Relaxed structures from a DFT study of these cases:
- bis(ethylcyclopentadienyl)ruthenium adsorbed on a full inhibitor layer of butanal (bound by butanal → C4H7O* + ½ H2; 5.6 per nm²) on bare TiN(100)
- the reaction Ru(EtCp)2 → C14H17Ru* + H* (by C-H scission, on the surface's metal atoms; Ru(EtCp)2 = bis(ethylcyclopentadienyl)ruthenium) at a full inhibitor layer of butanal (bound by butanal → C4H7O* + ½ H2; 5.6 per nm²) on bare TiN(100)
- the reaction [C4H7O]* + Ru(EtCp)2 → EtCp* + [C4H7O]Ru(EtCp)* (Ru(EtCp)2 = bis(ethylcyclopentadienyl)ruthenium) at a full inhibitor layer of butanal (bound by butanal → C4H7O* + ½ H2; 5.6 per nm²) on bare TiN(100)
- bis(ethylcyclopentadienyl)ruthenium adsorbed on a full inhibitor layer of butanal (bound by butanal → C4H7O* + ½ H2; 5.6 per nm²), less one molecule per cell, on bare TiN(100)
- the reaction Ru(EtCp)2 → C14H17Ru* + H* (by C-H scission, on the surface's metal atoms; Ru(EtCp)2 = bis(ethylcyclopentadienyl)ruthenium) at a full inhibitor layer of butanal (bound by butanal → C4H7O* + ½ H2; 5.6 per nm²), less one molecule per cell, on bare TiN(100)
- the reaction [C4H7O]* + Ru(EtCp)2 → EtCp* + [C4H7O]Ru(EtCp)* (Ru(EtCp)2 = bis(ethylcyclopentadienyl)ruthenium) at a full inhibitor layer of butanal (bound by butanal → C4H7O* + ½ H2; 5.6 per nm²), less one molecule per cell, on bare TiN(100)

They can include metastable forms and reference structures, such as a clean host or a free molecule. Learned potentials proposed many of the starting structures, and made any amorphous part.

A slab (C36H63N80O9Ti80), relaxed in r2SCAN+rVV10 with the first 80 atoms held:
268
Lattice="13.3585 0 0 0 13.3585 0 0 0 27.5" pbc="T T F"
N 0 0 6
N 6.679 0 6
Ti 4.676 0.668 6
Ti 11.355 0.668 6
N 2.672 1.336 6
N 9.351 1.336 6
Ti 0.668 2.004 6
Ti 7.347 2.004 6
N 5.343 2.672 6
N 12.023 2.672 6
Ti 3.34 3.34 6
Ti 10.019 3.34 6
N 1.336 4.008 6
N 8.015 4.008 6
Ti 6.011 4.676 6
Ti 12.691 4.676 6
N 4.008 5.343 6
N 10.687 5.343 6
Ti 2.004 6.011 6
Ti 8.683 6.011 6
N 0 6.679 6
N 6.679 6.679 6
Ti 4.676 7.347 6
Ti 11.355 7.347 6
N 2.672 8.015 6
N 9.351 8.015 6
Ti 0.668 8.683 6
Ti 7.347 8.683 6
N 5.343 9.351 6
N 12.023 9.351 6
Ti 3.34 10.019 6
Ti 10.019 10.019 6
N 1.336 10.687 6
N 8.015 10.687 6
Ti 6.011 11.355 6
Ti 12.691 11.355 6
N 4.008 12.023 6
N 10.687 12.023 6
Ti 2.004 12.691 6
Ti 8.683 12.691 6
Ti 0 0 8.112
Ti 6.679 0 8.112
N 4.676 0.668 8.112
N 11.355 0.668 8.112
Ti 2.672 1.336 8.112
Ti 9.351 1.336 8.112
N 0.668 2.004 8.112
N 7.347 2.004 8.112
Ti 5.343 2.672 8.112
Ti 12.023 2.672 8.112
N 3.34 3.34 8.112
N 10.019 3.34 8.112
Ti 1.336 4.008 8.112
Ti 8.015 4.008 8.112
N 6.011 4.676 8.112
N 12.691 4.676 8.112
Ti 4.008 5.343 8.112
Ti 10.687 5.343 8.112
N 2.004 6.011 8.112
N 8.683 6.011 8.112
Ti 0 6.679 8.112
Ti 6.679 6.679 8.112
N 4.676 7.347 8.112
N 11.355 7.347 8.112
Ti 2.672 8.015 8.112
Ti 9.351 8.015 8.112
N 0.668 8.683 8.112
N 7.347 8.683 8.112
Ti 5.343 9.351 8.112
Ti 12.023 9.351 8.112
N 3.34 10.019 8.112
N 10.019 10.019 8.112
Ti 1.336 10.687 8.112
Ti 8.015 10.687 8.112
N 6.011 11.355 8.112
N 12.691 11.355 8.112
Ti 4.008 12.023 8.112
Ti 10.687 12.023 8.112
N 2.004 12.691 8.112
N 8.683 12.691 8.112
Ti 4.668 0.646 10.222
Ti 11.369 0.667 10.226
N 2.673 1.336 10.227
N 9.353 1.333 10.246
Ti 0.662 1.968 10.211
Ti 7.349 2.026 10.216
N 5.343 2.665 10.243
N 12.023 2.675 10.229
Ti 3.361 3.355 10.198
Ti 10.005 3.352 10.215
N 1.33 4.007 10.234
Ti 6.013 4.672 10.241
Ti 12.661 4.694 10.208
Ti 2.035 6.027 10.233
Ti 8.708 6 10.23
N 0.003 6.683 10.242
Ti 4.671 7.343 10.23
Ti 11.34 7.363 10.227
Ti 0.649 8.689 10.233
Ti 7.354 8.706 10.233
Ti 3.366 10.023 10.231
Ti 10.028 10.001 10.225
N 1.339 10.68 10.239
Ti 6.002 11.334 10.217
Ti 12.688 11.362 10.232
N 10.684 12.021 10.236
Ti 1.996 12.682 10.224
Ti 8.677 12.673 10.219
N 6.679 13.357 10.234
N 8.012 4.012 10.268
N 4.015 5.345 10.262
N 10.69 5.35 10.268
N 6.69 6.682 10.268
N 2.67 8.025 10.258
N 9.344 8.013 10.27
N 5.348 9.342 10.271
N 12.024 9.355 10.273
N 8.017 10.689 10.268
N 4.006 12.022 10.265
N 0.001 13.352 10.273
Ti 6.67 0.004 12.206
Ti 2.664 1.329 12.205
Ti 12.041 2.663 12.21
Ti 1.347 4.018 12.206
Ti 0.008 6.686 12.226
Ti 1.325 10.687 12.222
Ti 10.693 12.042 12.219
N 4.671 0.673 12.327
N 11.353 0.676 12.346
Ti 9.339 1.337 12.304
N 0.675 2.015 12.34
N 7.325 1.981 12.296
Ti 5.33 2.678 12.3
N 3.311 3.318 12.26
N 10.049 3.335 12.269
N 6.038 4.672 12.336
N 12.716 4.669 12.318
N 8.684 5.984 12.291
Ti 6.673 6.662 12.297
N 4.68 7.314 12.299
N 11.366 7.354 12.312
Ti 2.688 7.997 12.332
N 7.33 8.699 12.292
N 3.329 10.042 12.281
N 10.021 10.037 12.301
N 6.007 11.367 12.308
N 12.69 11.361 12.329
N 2.003 12.692 12.317
N 8.685 12.71 12.316
Ti 8.021 3.993 12.441
Ti 3.99 5.33 12.434
N 1.995 6.006 12.379
N 0.671 8.689 12.357
Ti 10.703 5.332 12.539
Ti 9.37 8.019 12.459
Ti 5.361 9.356 12.453
Ti 8.017 10.71 12.537
Ti 0.003 0.006 12.587
Ti 12.016 9.357 12.593
Ti 4.003 12.04 12.562
O 4.07 4.939 14.34
O 9.088 7.934 14.302
O 5.043 9.162 14.337
O 8.232 3.61 14.362
O 10.779 5.314 14.359
O 11.873 9.383 14.415
O 7.962 10.828 14.364
O 3.962 12.092 14.403
O 0.033 13.35 14.415
H 7.946 0.959 14.722
C 9.121 2.718 14.73
C 8.948 1.365 14.813
H 3.565 2.353 14.83
C 4.89 3.997 14.762
H 3.505 6.964 14.78
C 3.799 9.064 14.76
C 4.598 2.682 14.941
C 7.936 7.808 14.943
C 3.044 7.938 14.891
H 10.108 3.119 14.984
H 5.91 4.316 14.992
H 7.779 5.7 15.003
H 0.93 7.499 15.004
H 3.35 10.019 15.01
H 1.079 10.008 15.053
H 9.921 12.839 15.062
C 7.303 6.65 15.234
H 5.546 0.79 15.295
H 10.98 0.869 15.273
H 7.49 8.746 15.266
H 6.608 11.96 15.418
C 9.974 0.496 15.48
C 7.442 11.258 15.51
H 6.551 2.211 15.6
C 1.711 7.998 15.597
C 11.299 9.698 15.576
H 10.801 10.671 15.601
C 3.522 12.397 15.623
C 5.543 1.807 15.705
C 10.711 5.593 15.653
H 2.728 13.149 15.659
C 13.321 13.081 15.715
H 5.265 6.219 15.81
H 10.04 6.412 15.907
C 1.255 9.401 15.951
H 13.166 12.027 15.952
C 6.17 6.667 16.22
H 0.208 1.691 16.339
H 12.06 4.119 16.295
H 5.915 7.706 16.446
H 1.786 7.4 16.515
H 11.831 7.935 16.539
H 0.319 9.379 16.503
H 2.002 9.922 16.549
C 11.399 4.932 16.595
C 11.339 8.899 16.649
C 0.057 0.663 16.664
H 8.69 10.102 16.689
C 7.887 10.832 16.699
H 4.752 11.06 16.651
C 3.98 11.821 16.745
C 9.746 0.43 16.989
H 8.712 0.16 17.209
C 5.178 1.754 17.189
H 4.149 1.418 17.33
H 6.839 4.894 17.286
H 9.946 1.404 17.441
C 6.558 5.929 17.503
H 10.396 13.046 17.46
H 5.274 2.747 17.635
H 5.834 1.067 17.73
H 6.536 11.968 17.885
H 7.417 6.406 17.983
C 10.778 9.226 17.992
H 10.428 10.263 18.012
C 7.332 11.23 18.022
H 2.659 12.865 18.039
C 13.289 0.418 18.132
C 11.26 5.228 18.051
H 12.176 11.913 18.086
C 3.507 12.177 18.117
H 5.732 5.912 18.218
H 10.641 6.122 18.177
H 9.894 8.601 18.188
H 6.025 9.508 18.246
H 0.559 11.702 18.179
H 12.451 1.016 18.515
H 9.642 3.843 18.457
H 12.242 5.462 18.482
C 13.089 12.322 18.524
H 0.815 0.82 18.644
H 2.303 10.408 18.561
H 8.11 11.722 18.621
H 4.297 12.731 18.641
H 11.249 3.161 18.717
C 10.644 4.064 18.83
C 6.813 10.02 18.802
H 7.617 9.298 18.965
H 12.673 9.623 18.981
C 3.137 10.97 18.981
H 12.127 7.954 19.12
C 11.792 8.993 19.113
H 3.982 10.286 19.071
H 13.016 12.215 19.608
H 6.418 10.311 19.778
H 10.573 4.29 19.896
H 2.853 11.287 19.987
H 11.359 9.214 20.091

A slab (C50H81N80O9RuTi80), relaxed in r2SCAN+rVV10 with the first 80 atoms held:
301
Lattice="13.3585 0 0 0 13.3585 0 0 0 32.5" pbc="T T F"
N 0 0 6
N 6.679 0 6
Ti 4.676 0.668 6
Ti 11.355 0.668 6
N 2.672 1.336 6
N 9.351 1.336 6
Ti 0.668 2.004 6
Ti 7.347 2.004 6
N 5.343 2.672 6
N 12.023 2.672 6
Ti 3.34 3.34 6
Ti 10.019 3.34 6
N 1.336 4.008 6
N 8.015 4.008 6
Ti 6.011 4.676 6
Ti 12.691 4.676 6
N 4.008 5.343 6
N 10.687 5.343 6
Ti 2.004 6.011 6
Ti 8.683 6.011 6
N 0 6.679 6
N 6.679 6.679 6
Ti 4.676 7.347 6
Ti 11.355 7.347 6
N 2.672 8.015 6
N 9.351 8.015 6
Ti 0.668 8.683 6
Ti 7.347 8.683 6
N 5.343 9.351 6
N 12.023 9.351 6
Ti 3.34 10.019 6
Ti 10.019 10.019 6
N 1.336 10.687 6
N 8.015 10.687 6
Ti 6.011 11.355 6
Ti 12.691 11.355 6
N 4.008 12.023 6
N 10.687 12.023 6
Ti 2.004 12.691 6
Ti 8.683 12.691 6
Ti 0 0 8.112
Ti 6.679 0 8.112
N 4.676 0.668 8.112
N 11.355 0.668 8.112
Ti 2.672 1.336 8.112
Ti 9.351 1.336 8.112
N 0.668 2.004 8.112
N 7.347 2.004 8.112
Ti 5.343 2.672 8.112
Ti 12.023 2.672 8.112
N 3.34 3.34 8.112
N 10.019 3.34 8.112
Ti 1.336 4.008 8.112
Ti 8.015 4.008 8.112
N 6.011 4.676 8.112
N 12.691 4.676 8.112
Ti 4.008 5.343 8.112
Ti 10.687 5.343 8.112
N 2.004 6.011 8.112
N 8.683 6.011 8.112
Ti 0 6.679 8.112
Ti 6.679 6.679 8.112
N 4.676 7.347 8.112
N 11.355 7.347 8.112
Ti 2.672 8.015 8.112
Ti 9.351 8.015 8.112
N 0.668 8.683 8.112
N 7.347 8.683 8.112
Ti 5.343 9.351 8.112
Ti 12.023 9.351 8.112
N 3.34 10.019 8.112
N 10.019 10.019 8.112
Ti 1.336 10.687 8.112
Ti 8.015 10.687 8.112
N 6.011 11.355 8.112
N 12.691 11.355 8.112
Ti 4.008 12.023 8.112
Ti 10.687 12.023 8.112
N 2.004 12.691 8.112
N 8.683 12.691 8.112
Ti 4.674 0.648 10.221
Ti 11.384 0.671 10.23
N 2.679 1.338 10.228
N 9.363 1.334 10.243
Ti 0.681 2.015 10.227
Ti 7.364 2.022 10.208
N 12.028 2.677 10.234
Ti 3.321 3.383 10.217
Ti 10.018 3.361 10.214
N 1.336 4.01 10.24
Ti 5.998 4.664 10.226
Ti 12.717 4.678 10.237
Ti 2.023 5.986 10.218
Ti 8.698 6 10.224
N 0.001 6.688 10.243
Ti 4.65 7.323 10.242
Ti 11.326 7.358 10.219
Ti 0.651 8.696 10.232
Ti 7.355 8.705 10.23
Ti 3.371 10.034 10.219
Ti 10.028 10 10.229
N 1.338 10.684 10.235
Ti 6.008 11.332 10.216
Ti 12.684 11.361 10.233
N 10.686 12.023 10.238
Ti 1.983 12.684 10.222
Ti 8.68 12.673 10.219
N 6.682 13.356 10.232
N 0.004 0.003 10.264
N 5.337 2.663 10.253
N 8.015 4.011 10.261
N 4.003 5.34 10.281
N 10.699 5.35 10.265
N 6.678 6.679 10.263
N 2.662 8.02 10.257
N 9.341 8.011 10.271
N 5.346 9.335 10.274
N 12.021 9.355 10.27
N 8.018 10.686 10.269
N 4.008 12.025 10.262
Ti 2.665 1.316 12.199
Ti 12.066 2.672 12.221
Ti 13.355 6.699 12.216
Ti 1.32 10.696 12.22
Ti 10.696 12.048 12.221
Ti 6.677 13.354 12.206
N 4.679 0.675 12.33
N 11.363 0.68 12.347
Ti 9.341 1.342 12.298
N 0.685 1.995 12.302
N 7.335 1.983 12.289
Ti 5.382 2.664 12.298
N 3.338 3.303 12.275
N 10.058 3.344 12.256
N 6.036 4.648 12.282
N 12.724 4.687 12.314
N 8.668 5.985 12.288
N 1.968 6.068 12.308
Ti 6.638 6.651 12.261
N 4.657 7.299 12.298
N 11.364 7.351 12.302
Ti 2.696 8.03 12.314
N 0.663 8.698 12.347
N 7.324 8.679 12.306
N 3.329 10.037 12.274
N 10.022 10.039 12.307
N 6.011 11.359 12.308
N 12.69 11.365 12.33
N 1.999 12.696 12.317
N 8.692 12.711 12.313
Ti 8.029 4.005 12.439
Ti 10.698 5.339 12.537
Ti 9.349 8.004 12.489
Ti 5.369 9.351 12.457
Ti 8.019 10.705 12.534
Ti 4.011 12.032 12.513
Ti 0.001 0.002 12.621
Ti 12.016 9.355 12.585
Ti 1.388 4.038 12.73
Ti 3.919 5.267 12.672
H 2.602 4.67 13.898
O 8.264 3.641 14.339
O 10.712 5.353 14.346
O 9.159 7.97 14.313
O 5.041 9.158 14.339
O 4.709 5.227 14.437
O 11.909 9.34 14.42
O 7.933 10.869 14.363
O 3.954 12.089 14.367
O 0.002 13.325 14.441
H 3.956 2.69 14.477
H 13.153 3.047 14.617
C 9.149 2.727 14.672
C 0.799 3.492 14.748
H 7.905 1.028 14.754
C 8.93 1.386 14.787
H 3.394 7.043 14.76
C 3.804 9.118 14.778
H 10.158 3.104 14.88
H 0.843 7.724 14.932
C 2.977 8.038 14.881
H 1.441 2.632 14.992
C 4.91 2.9 14.955
H 7.478 6.009 14.98
H 1.167 10.22 14.95
H 10.958 0.802 15.144
C 5.259 4.211 15.056
H 3.411 10.093 15.053
H 9.814 12.824 15.079
C 8.179 7.983 15.203
H 6.176 11.533 15.2
H 2.778 0.157 15.271
H 5.849 0.991 15.311
C 9.951 0.496 15.433
H 10.45 10.375 15.418
C 7.222 11.297 15.409
C 3.409 12.635 15.448
C 7.323 6.98 15.451
C 11.192 9.579 15.519
H 0.731 5.505 15.625
C 10.913 5.591 15.635
C 1.631 8.177 15.55
H 6.083 4.489 15.715
C 13.202 12.953 15.716
H 8.087 8.919 15.755
C 5.443 1.841 15.882
H 11.855 6.091 15.86
C 1.236 9.609 15.862
H 13.068 11.882 15.86
C 0.748 4.461 15.953
H 5.375 6.623 16.247
H 0.261 9.644 16.34
H 4.584 1.413 16.409
H 9.124 4.778 16.352
H 13.308 1.519 16.475
H 7.339 2.75 16.478
H 13.166 4.303 16.492
H 3.262 5.968 16.461
C 6.291 7.145 16.526
H 1.633 7.594 16.482
H 1.959 10.1 16.513
C 10.068 5.245 16.613
H 6.026 8.205 16.591
C 7.752 11.382 16.636
C 13.185 0.469 16.729
H 12.053 8.085 16.694
C 11.329 8.896 16.663
H 8.795 11.105 16.745
C 3.581 12.166 16.691
H 4.189 11.274 16.83
C 6.455 2.296 16.924
C 1.873 4.286 16.924
C 9.813 0.539 16.953
C 3.049 5.088 17.042
H 8.773 0.407 17.243
H 10.146 1.509 17.329
H 10.403 13.115 17.432
H 6.782 1.441 17.518
H 2.447 0.35 17.581
H 6.003 3.021 17.603
H 6.02 12.125 17.602
C 2.006 3.214 17.865
H 7.073 5.612 17.871
C 6.776 6.665 17.895
H 3.501 8.089 17.931
H 9.627 8.431 17.852
C 10.49 9.112 17.881
H 10.071 10.121 17.865
H 11.852 11.648 17.95
C 7.001 11.733 17.872
C 2.958 12.793 17.892
H 1.273 2.441 18.038
C 3.907 4.509 18.024
C 10.381 5.453 18.052
H 11.337 5.98 18.133
C 12.989 0.129 18.17
H 7.647 7.243 18.211
H 0.214 11.392 18.157
H 4.87 4.886 18.327
H 6.309 9.722 18.321
H 2.181 12.127 18.289
H 7.516 12.533 18.418
C 3.261 3.342 18.535
H 11.255 3.508 18.465
H 9.627 6.101 18.516
C 12.736 12.02 18.472
H 12.158 0.73 18.56
H 2.318 9.23 18.579
H 4.713 0.437 18.706
H 0.505 0.466 18.744
H 9.505 3.576 18.7
H 5.999 6.786 18.656
C 10.436 4.135 18.828
H 0.592 7.627 18.806
C 3.283 8.756 18.769
H 4.038 9.544 18.784
C 6.859 10.529 18.809
Ru 2.059 5.093 18.983
C 3.936 13.099 19.026
H 7.84 10.133 19.085
C 11.239 8.892 19.192
H 3.651 2.68 19.294
H 11.561 7.855 19.292
H 12.13 9.519 19.251
H 4.426 12.188 19.377
C 0.95 6.9 19.519
H 12.585 11.869 19.542
H 12.593 5.465 19.681
H 6.337 10.797 19.731
H 3.411 0.182 19.876
H 10.579 4.302 19.898
C 0.227 5.757 19.98
H 10.605 9.124 20.05
C 3.268 7.996 20.088
C 2.225 6.926 20.172
H 4.249 7.549 20.276
C 1.048 5.065 20.918
H 3.097 8.706 20.908
C 2.276 5.783 21.034
H 0.785 4.161 21.446
H 3.111 5.518 21.667

A slab (C50H81N80O9RuTi80), relaxed in r2SCAN+rVV10 with the first 80 atoms held:
301
Lattice="13.3585 0 0 0 13.3585 0 0 0 32.5" pbc="T T F"
N 0 0 6
N 6.679 0 6
Ti 4.676 0.668 6
Ti 11.355 0.668 6
N 2.672 1.336 6
N 9.351 1.336 6
Ti 0.668 2.004 6
Ti 7.347 2.004 6
N 5.343 2.672 6
N 12.023 2.672 6
Ti 3.34 3.34 6
Ti 10.019 3.34 6
N 1.336 4.008 6
N 8.015 4.008 6
Ti 6.011 4.676 6
Ti 12.691 4.676 6
N 4.008 5.343 6
N 10.687 5.343 6
Ti 2.004 6.011 6
Ti 8.683 6.011 6
N 0 6.679 6
N 6.679 6.679 6
Ti 4.676 7.347 6
Ti 11.355 7.347 6
N 2.672 8.015 6
N 9.351 8.015 6
Ti 0.668 8.683 6
Ti 7.347 8.683 6
N 5.343 9.351 6
N 12.023 9.351 6
Ti 3.34 10.019 6
Ti 10.019 10.019 6
N 1.336 10.687 6
N 8.015 10.687 6
Ti 6.011 11.355 6
Ti 12.691 11.355 6
N 4.008 12.023 6
N 10.687 12.023 6
Ti 2.004 12.691 6
Ti 8.683 12.691 6
Ti 0 0 8.112
Ti 6.679 0 8.112
N 4.676 0.668 8.112
N 11.355 0.668 8.112
Ti 2.672 1.336 8.112
Ti 9.351 1.336 8.112
N 0.668 2.004 8.112
N 7.347 2.004 8.112
Ti 5.343 2.672 8.112
Ti 12.023 2.672 8.112
N 3.34 3.34 8.112
N 10.019 3.34 8.112
Ti 1.336 4.008 8.112
Ti 8.015 4.008 8.112
N 6.011 4.676 8.112
N 12.691 4.676 8.112
Ti 4.008 5.343 8.112
Ti 10.687 5.343 8.112
N 2.004 6.011 8.112
N 8.683 6.011 8.112
Ti 0 6.679 8.112
Ti 6.679 6.679 8.112
N 4.676 7.347 8.112
N 11.355 7.347 8.112
Ti 2.672 8.015 8.112
Ti 9.351 8.015 8.112
N 0.668 8.683 8.112
N 7.347 8.683 8.112
Ti 5.343 9.351 8.112
Ti 12.023 9.351 8.112
N 3.34 10.019 8.112
N 10.019 10.019 8.112
Ti 1.336 10.687 8.112
Ti 8.015 10.687 8.112
N 6.011 11.355 8.112
N 12.691 11.355 8.112
Ti 4.008 12.023 8.112
Ti 10.687 12.023 8.112
N 2.004 12.691 8.112
N 8.683 12.691 8.112
Ti 4.674 0.648 10.218
Ti 11.38 0.669 10.229
N 2.678 1.339 10.225
N 9.362 1.333 10.243
Ti 0.68 2.017 10.228
Ti 7.368 2.023 10.21
N 5.34 2.663 10.248
N 12.027 2.678 10.234
Ti 3.324 3.383 10.214
Ti 10.015 3.366 10.218
N 1.336 4.01 10.237
Ti 6.006 4.663 10.227
Ti 12.715 4.68 10.24
Ti 2.023 5.989 10.217
Ti 8.704 6.001 10.23
N 0 6.688 10.243
Ti 4.65 7.326 10.243
Ti 11.327 7.357 10.222
Ti 0.65 8.694 10.231
Ti 7.353 8.707 10.233
Ti 3.37 10.037 10.214
Ti 10.023 9.995 10.235
N 1.335 10.686 10.231
Ti 6.008 11.335 10.216
Ti 12.679 11.361 10.23
N 10.683 12.021 10.239
Ti 1.984 12.687 10.217
Ti 8.678 12.666 10.224
N 6.683 13.357 10.232
N 0.003 0.004 10.264
N 8.018 4.012 10.27
N 4.006 5.342 10.283
N 10.7 5.35 10.274
N 6.681 6.679 10.258
N 2.662 8.022 10.25
N 9.34 8.009 10.275
N 5.343 9.338 10.273
N 12.018 9.354 10.272
N 8.016 10.685 10.27
N 4.008 12.028 10.261
Ti 2.663 1.319 12.196
Ti 12.061 2.671 12.217
Ti 6.642 6.645 12.249
Ti 13.357 6.7 12.22
Ti 1.321 10.699 12.208
Ti 10.691 12.044 12.224
Ti 6.677 13.349 12.205
N 4.681 0.678 12.323
N 11.361 0.679 12.344
Ti 9.343 1.337 12.293
N 0.681 2.004 12.309
N 7.337 1.98 12.292
Ti 5.382 2.668 12.289
N 3.347 3.296 12.258
N 10.059 3.344 12.263
N 6.04 4.65 12.284
N 12.73 4.68 12.321
N 8.672 5.983 12.31
N 1.965 6.078 12.3
N 4.662 7.306 12.304
N 11.366 7.349 12.305
Ti 2.688 8.026 12.314
N 0.663 8.701 12.339
N 7.315 8.685 12.298
N 3.319 10.049 12.258
N 10.016 10.032 12.313
N 6.007 11.365 12.309
N 12.689 11.367 12.326
N 2.001 12.698 12.313
N 8.686 12.7 12.327
Ti 5.347 9.377 12.442
Ti 8.041 4.001 12.471
Ti 9.339 8 12.507
Ti 4.007 12.05 12.54
Ti 0 0.006 12.603
Ti 3.933 5.281 12.641
Ti 10.711 5.335 12.57
Ti 12.018 9.358 12.589
Ti 8.014 10.692 12.562
Ti 1.41 4.045 12.702
H 2.65 4.69 13.793
O 9.189 7.872 14.324
O 4.927 9.243 14.337
O 8.287 3.578 14.359
O 4.683 5.227 14.447
O 10.804 5.284 14.388
H 6.56 7.67 14.434
O 11.939 9.375 14.413
O 7.937 10.732 14.384
O 3.969 12.114 14.376
O 0.023 13.331 14.423
H 3.942 2.707 14.459
C 9.177 2.664 14.685
C 3.676 9.125 14.703
H 7.945 0.955 14.762
C 8.967 1.322 14.804
C 1.077 3.552 14.804
C 2.938 7.982 14.837
H 1.59 2.578 14.873
C 4.906 2.9 14.922
H 10.187 3.039 14.88
H 0.005 3.31 14.916
H 3.443 7.02 14.855
H 3.164 10.069 14.906
H 9.935 12.779 14.93
C 5.266 4.21 15.033
H 0.892 7.343 15.048
H 6.005 1.059 15.11
H 11.001 0.794 15.204
C 7.1 7.393 15.335
H 1.129 9.058 15.254
C 9.998 0.412 15.403
C 8.434 7.528 15.356
C 1.581 8.085 15.478
H 6.78 12.005 15.502
H 2.617 13.14 15.534
H 6.127 4.485 15.648
C 11.388 9.552 15.613
C 7.496 11.177 15.556
C 3.447 12.426 15.559
C 11.031 5.32 15.697
H 10.824 10.483 15.73
H 13.177 11.75 15.708
C 13.273 12.836 15.662
C 5.49 1.791 15.751
H 2.572 4.757 15.813
C 1.538 4.436 15.974
H 0.936 5.349 16.009
H 12.063 5.549 15.976
H 4.66 1.211 16.17
H 9.088 4.864 16.266
H 5.407 6.539 16.299
H 9.005 7.377 16.268
H 12.032 7.746 16.41
H 7.276 2.773 16.524
C 6.237 7.21 16.542
H 0.013 1.326 16.615
C 10.089 5.093 16.621
C 11.49 8.666 16.61
H 5.76 8.179 16.748
H 8.56 9.82 16.719
C 7.883 10.669 16.732
H 4.69 11.191 16.7
C 3.868 11.905 16.721
C 13.268 0.252 16.754
C 9.789 0.249 16.907
C 6.407 2.222 16.885
C 1.669 7.885 16.986
H 8.752 13.352 17.124
H 2.089 6.907 17.228
C 1.447 3.737 17.294
H 10.423 12.815 17.309
H 10.025 1.182 17.423
H 6.77 1.352 17.435
H 3.373 2.603 17.402
H 2.314 8.651 17.427
H 0.686 7.955 17.453
H 5.867 2.863 17.587
H 7.337 5.706 17.661
C 2.407 2.821 17.836
C 6.95 6.72 17.792
H 12.127 11.221 17.775
H 2.407 12.932 17.85
H 0.512 11.102 17.932
H 6.798 12.074 17.891
H 12.787 4.315 18.031
H 9.99 8.155 18.032
C 10.867 8.814 17.96
C 3.257 12.27 18.033
C 10.304 5.169 18.094
H 7.792 7.364 18.054
H 10.485 9.831 18.088
C 7.452 11.211 18.052
C 0.323 3.734 18.175
C 13.104 13.12 18.153
H 11.312 5.533 18.31
C 12.986 11.618 18.315
H 10.771 3.082 18.476
H 9.623 5.917 18.52
H 5.838 9.814 18.487
H 2.856 11.37 18.516
H 12.223 0.252 18.589
H 4.595 0.532 18.604
H 9.051 3.464 18.582
H 3.901 6.554 18.591
H 6.271 6.716 18.645
H 8.33 11.594 18.591
H 0.579 0.131 18.756
C 10.055 3.838 18.805
C 6.76 10.18 18.944
C 1.872 2.257 19.036
H 5.602 4.488 19.027
H 12.171 7.426 19.005
C 4.231 12.941 19.004
C 11.815 8.454 19.104
H 12.689 9.105 19.112
H 7.41 9.319 19.111
C 0.575 2.827 19.249
H 5.093 12.304 19.198
Ru 2.081 4.378 19.329
C 3.417 6.106 19.447
H 12.872 11.358 19.369
H 1.493 7.248 19.611
H 2.361 1.539 19.675
H 10.142 3.947 19.888
H 6.514 10.602 19.92
C 2.144 6.472 19.983
H 3.749 13.138 19.965
H 13.267 2.602 20.068
C 5.279 4.371 20.064
H 11.314 8.541 20.071
H 5.182 3.295 20.242
C 3.946 5.026 20.229
H 7.31 4.48 20.831
H 6.452 6.025 20.855
C 6.34 4.95 21.004
C 1.881 5.63 21.105
C 2.991 4.745 21.26
H 0.995 5.656 21.722
H 3.091 3.975 22.013
H 6.063 4.788 22.048
